Relaxed point defects in Sc2PdCu (P4/mmm)

Each is one defect in a periodic cell, named by the atoms that it adds and removes. Nearby atoms may have rearranged, and its site needn't be the most stable one. Unless it was free, the lattice is the bulk crystal's, which may come from another functional.

One Sc vacancy (Cu12Pd12Sc23), relaxed in r2SCAN:
47
Lattice="6.5294 -3.2647 -6.5335 6.5294 3.2647 6.5335 3.2647 -6.5294 6.5335" pbc="T T T"
Cu 8.31 -5.075 -3.159
Sc 6.52 -3.267 -1.946
Sc 9.768 -3.289 -1.663
Pd 11.342 -1.766 -0.151
Pd 8.131 -4.905 -0.033
Pd 4.901 -1.617 -0.015
Pd 8.169 -1.631 -0.02
Pd 11.467 -4.891 0.064
Sc 3.293 -3.277 1.64
Sc 6.534 -3.251 1.584
Sc 9.766 -3.347 1.645
Sc 10.051 -0.005 1.647
Sc 9.806 -6.765 1.669
Sc 6.508 -6.498 1.652
Sc 13.051 -3.042 1.658
Sc 3.013 0.019 1.657
Sc 6.542 -0.022 1.669
Cu 8.225 -5.013 3.2
Cu 11.354 -4.898 3.221
Cu 4.779 -1.557 3.166
Cu 8.321 -1.572 3.163
Cu 4.79 1.546 3.232
Cu 8.266 1.594 3.243
Cu 4.851 -4.908 3.292
Cu 8.014 -7.985 3.394
Cu 11.58 -7.996 3.408
Cu 11.217 -1.829 3.383
Sc 13.015 -3.261 4.846
Sc 6.568 -3.209 4.784
Sc 6.531 -0.016 4.82
Sc 6.52 -6.483 4.889
Sc 9.803 -6.525 4.903
Sc 13.096 -6.492 4.884
Sc 3.314 -3.255 4.893
Sc 9.732 -3.32 4.94
Sc 9.81 -0.025 4.867
Pd 14.596 -4.767 6.401
Pd 5.043 -4.736 6.388
Pd 8.247 1.52 6.39
Pd 11.439 -1.624 6.48
Pd 11.433 -4.927 6.629
Pd 8.132 -1.613 6.592
Pd 8.133 -4.905 6.651
Sc 6.547 -3.174 8.212
Sc 9.783 -3.287 8.282
Cu 8.219 -1.518 9.81
Sc 9.802 -3.263 11.574
